Relaxed structures: P63/m Si3N4(10-10) on R-3m RbLaS2(0001)

3 cells of Si3N4(10-10) on 4 of RbLaS2(0001), with [1-210] along [1-100]; the film is strained by −1.4% and −2.1% in the plane and +1.3% along its normal. The learned potential PET-MAD placed the film on the substrate, for up to three pairs of terminations. DFT then relaxed up to 6 Å on each side of the interface, with the rest of the substrate held and the rest of the film rigid, and the same atoms of each slab alone.

The interface (12 La, 72 N, 12 Rb, 24 S and 54 Si atoms), relaxed in r2SCAN+rVV10:
174
Lattice="-6.4429 -3.7198 0 4.2953 -7.4397 0 0 0 56" pbc="T T F"
Rb -0.037 -7.46 6.669
Rb -2.185 -3.741 6.669
S 2.11 -8.699 8.621
S -0.038 -4.979 8.621
S -2.128 -8.666 8.683
S -4.275 -4.946 8.683
La 2.159 -6.192 10.127
La 0.011 -2.472 10.127
La -0.025 -9.93 10.212
La -2.172 -6.21 10.212
S 4.267 -7.454 11.695
S 0.022 -7.424 11.702
S -2.126 -3.704 11.702
S 2.119 -3.734 11.695
Rb -2.148 -8.68 13.936
Rb -4.295 -4.96 13.936
Rb 0 -4.96 13.936
Rb -2.148 -1.24 13.936
S -2.148 -6.2 16.212
S 2.148 -6.2 16.212
S -4.295 -2.48 16.212
S 0 -2.48 16.212
La 0 -7.44 17.739
La -2.148 -3.72 17.739
La 2.148 -3.72 17.739
La 0 0 17.739
S -2.148 -8.68 19.266
S -4.295 -4.96 19.266
S 0 -4.96 19.266
S -2.148 -1.24 19.266
Rb -2.148 -6.2 21.542
Rb 2.148 -6.2 21.542
Rb -4.295 -2.48 21.542
Rb 0 -2.48 21.542
S -0.002 -7.486 23.815
S -4.269 -7.426 23.797
S -6.441 -3.72 23.831
S -2.188 -3.7 23.815
La 0.016 -4.952 25.277
La -2.17 -8.684 25.394
La -4.309 -4.979 25.394
La -2.125 -1.228 25.366
S -2.125 -6.188 26.785
S 2.132 -6.19 26.798
S 0.001 -2.499 26.797
S -4.309 -2.489 27.015
Rb 0.028 -7.231 28.894
Rb -1.95 -3.803 28.892
Si -5.598 -3.242 30.97
N -1.242 -9.026 31.274
N -2.683 -6.518 31.264
N -0.281 -5.131 31.343
N -4.134 -4.016 31.274
N 1.096 -7.609 31.433
N -1.738 -2.7 31.434
Si -2.522 -8.093 31.825
Si -3.967 -5.592 31.824
N -0.416 -0.249 31.802
N 2.49 -5.186 31.979
N 1.057 -2.705 31.979
Si 2.356 -6.92 32.189
Si 0.93 -4.433 32.188
Si -0.511 -1.953 32.189
Si -1.419 -5.788 32.276
Si 0.006 -8.356 32.351
Si -2.93 -3.271 32.352
N -1.219 -7.332 33.257
N -2.656 -4.844 33.257
N -3.848 -2.231 33.395
N 2.12 -7.062 33.919
N 0.605 -4.62 33.903
N -0.752 -2.086 33.919
Si 1.297 -5.88 34.832
Si -0.14 -3.39 34.832
Si -1.57 -0.916 34.846
Si -1.286 -7.374 35.074
Si -2.725 -4.88 35.074
Si -4.113 -2.384 35.093
N -1.283 -9.024 35.539
N -2.723 -6.541 35.522
N -4.153 -4.053 35.539
N 0.067 -6.589 35.804
N -1.371 -4.098 35.804
N -2.779 -1.611 35.847
N 2.43 -5.216 35.927
N 1.002 -2.743 35.927
N -0.431 -0.259 35.942
Si -2.595 -9.776 36.381
Si -4.026 -7.296 36.381
Si -5.458 -4.816 36.381
Si 0.288 -6.449 37.54
Si -1.144 -3.969 37.54
Si -2.575 -1.489 37.54
N -2.411 -9.664 38.093
N 1.69 -7.292 38.058
N -3.842 -7.184 38.093
N 0.258 -4.813 38.058
N -5.274 -4.704 38.093
N -1.174 -2.333 38.058
N -1.057 -7.225 38.28
N -2.489 -4.745 38.28
N -3.92 -2.265 38.28
Si -1.045 -8.871 38.762
Si -2.477 -6.392 38.762
Si -3.909 -3.912 38.762
Si 2.851 -6.625 39.137
Si 1.419 -4.145 39.137
Si -0.012 -1.665 39.137
N 2.096 -5.408 40.1
N 0.664 -2.928 40.1
N -0.768 -0.448 40.1
N -1.181 -8.956 40.487
N -2.613 -6.476 40.487
N -4.045 -3.996 40.487
Si -1.938 -7.739 41.45
Si -3.369 -5.259 41.45
Si -4.801 -2.779 41.45
Si 1.959 -5.492 41.825
Si 0.527 -3.012 41.825
Si -0.905 -0.532 41.825
N 1.969 -7.138 42.305
N 0.537 -4.659 42.305
N -0.894 -2.179 42.305
N -3.12 -8.418 42.495
N -0.776 -7.072 42.532
N -4.552 -5.938 42.495
N -2.207 -4.592 42.532
N -5.984 -3.458 42.495
N -3.639 -2.112 42.532
Si 0.627 -7.916 43.048
Si -0.805 -5.436 43.048
Si -2.237 -2.956 43.048
Si -2.933 -8.309 44.207
Si -4.365 -5.829 44.207
Si -5.797 -3.349 44.207
N -1.515 -9.144 44.649
N -2.947 -6.664 44.649
N -4.379 -4.184 44.649
N 0.858 -7.775 44.765
N -0.573 -5.295 44.765
N -2.005 -2.815 44.765
N 2.216 -5.337 45.102
N 0.784 -2.857 45.102
N -0.648 -0.377 45.102
Si 2.193 -7.004 45.532
Si 0.761 -4.524 45.532
Si -0.67 -2.044 45.532
Si -0.374 -8.478 45.719
Si -1.805 -5.998 45.719
Si -3.237 -3.518 45.719
N 0.281 -9.753 46.63
N -1.151 -7.273 46.63
N -2.583 -4.793 46.63
N 2.023 -7.104 47.331
N 0.591 -4.625 47.331
N -0.84 -2.145 47.331
Si -1.565 -7.519 48.309
Si 0.786 -6.166 48.315
Si -2.997 -5.039 48.309
Si -0.646 -3.686 48.315
Si -4.429 -2.56 48.309
Si -2.078 -1.206 48.315
N -1.707 -9.253 48.473
N -3.139 -6.774 48.473
N -4.571 -4.294 48.473
Si 3.322 -6.355 48.735
Si 1.89 -3.875 48.735
Si 0.459 -1.395 48.735
N -0.373 -6.844 49.199
N -1.805 -4.364 49.199
N -3.237 -1.884 49.199
N 2.058 -5.432 49.317
N 0.626 -2.952 49.317
N -0.806 -0.472 49.317

The strained slab of P63/m Si3N4(10-10) alone (72 N and 54 Si atoms), relaxed in r2SCAN+rVV10:
126
Lattice="-6.4429 -3.7198 0 4.2953 -7.4397 0 0 0 32" pbc="T T F"
N -1.177 -8.959 6.965
N -2.609 -6.479 6.965
N -4.041 -3.999 6.965
N 1.248 -7.56 7.092
N -0.184 -5.08 7.092
N -1.616 -2.6 7.092
Si -2.459 -8.046 7.516
Si -3.891 -5.566 7.516
Si -5.323 -3.086 7.516
N 2.576 -5.139 7.804
N 1.144 -2.659 7.804
N -0.287 -0.179 7.804
Si 0.093 -8.226 7.979
Si 2.432 -6.875 7.965
Si -1.339 -5.746 7.979
Si 1.001 -4.395 7.965
Si -2.771 -3.266 7.979
Si -0.431 -1.915 7.965
N -1.131 -7.279 8.962
N -2.563 -4.799 8.962
N -3.995 -2.32 8.962
N 2.042 -7.1 9.66
N 0.61 -4.62 9.66
N -0.822 -2.14 9.66
Si 1.267 -5.894 10.571
Si -0.165 -3.414 10.571
Si -1.597 -0.935 10.571
Si -1.294 -7.373 10.756
Si -2.726 -4.893 10.756
Si -4.158 -2.413 10.756
N -1.319 -9.041 11.194
N -2.751 -6.561 11.194
N -4.183 -4.081 11.194
N 0.037 -6.602 11.532
N -1.395 -4.122 11.532
N -2.827 -1.643 11.532
N 2.411 -5.235 11.652
N 0.979 -2.755 11.652
N -0.453 -0.275 11.652
Si -2.613 -9.789 12.087
Si -4.045 -7.309 12.087
Si -5.476 -4.829 12.087
Si 0.27 -6.463 13.246
Si -1.162 -3.983 13.246
Si -2.594 -1.503 13.246
N -2.429 -9.678 13.799
N 1.672 -7.306 13.764
N -3.861 -7.198 13.799
N 0.24 -4.826 13.764
N -5.292 -4.718 13.799
N -1.192 -2.346 13.764
N -1.075 -7.238 13.986
N -2.507 -4.758 13.986
N -3.939 -2.278 13.986
Si -1.064 -8.885 14.468
Si -2.495 -6.405 14.468
Si -3.927 -3.925 14.468
Si 2.833 -6.638 14.843
Si 1.401 -4.158 14.843
Si -0.03 -1.679 14.843
N 2.077 -5.421 15.806
N 0.646 -2.942 15.806
N -0.786 -0.462 15.806
N -1.2 -8.97 16.193
N -2.631 -6.49 16.193
N -4.063 -4.01 16.193
Si -1.956 -7.752 17.156
Si -3.387 -5.272 17.156
Si -4.819 -2.793 17.156
Si 1.94 -5.505 17.53
Si 0.509 -3.026 17.53
Si -0.923 -0.546 17.53
N 1.951 -7.152 18.011
N 0.519 -4.672 18.011
N -0.912 -2.192 18.011
N -3.139 -8.431 18.201
N -0.794 -7.086 18.238
N -4.571 -5.952 18.201
N -2.226 -4.606 18.238
N -6.002 -3.472 18.201
N -3.657 -2.126 18.238
Si 0.609 -7.929 18.754
Si -0.823 -5.449 18.754
Si -2.255 -2.97 18.754
Si -2.951 -8.323 19.913
Si -4.383 -5.843 19.913
Si -5.815 -3.363 19.913
N -1.534 -9.158 20.355
N -2.965 -6.678 20.355
N -4.397 -4.198 20.355
N 0.84 -7.788 20.471
N -0.592 -5.308 20.471
N -2.023 -2.828 20.471
N 2.198 -5.35 20.808
N 0.766 -2.87 20.808
N -0.666 -0.391 20.808
Si 2.175 -7.018 21.238
Si 0.743 -4.538 21.238
Si -0.689 -2.058 21.238
Si -0.392 -8.492 21.424
Si -1.824 -6.012 21.424
Si -3.255 -3.532 21.424
N 0.263 -9.766 22.335
N -1.169 -7.287 22.335
N -2.601 -4.807 22.335
N 2.005 -7.118 23.037
N 0.573 -4.638 23.037
N -0.859 -2.158 23.037
Si -1.583 -7.533 24.015
Si 0.768 -6.18 24.021
Si -3.015 -5.053 24.015
Si -0.664 -3.7 24.021
Si -4.447 -2.573 24.015
Si -2.096 -1.22 24.021
N -1.725 -9.267 24.179
N -3.157 -6.787 24.179
N -4.589 -4.307 24.179
Si 3.304 -6.368 24.441
Si 1.872 -3.888 24.441
Si 0.441 -1.409 24.441
N -0.391 -6.857 24.905
N -1.823 -4.378 24.905
N -3.255 -1.898 24.905
N 2.039 -5.446 25.023
N 0.608 -2.966 25.023
N -0.824 -0.486 25.023
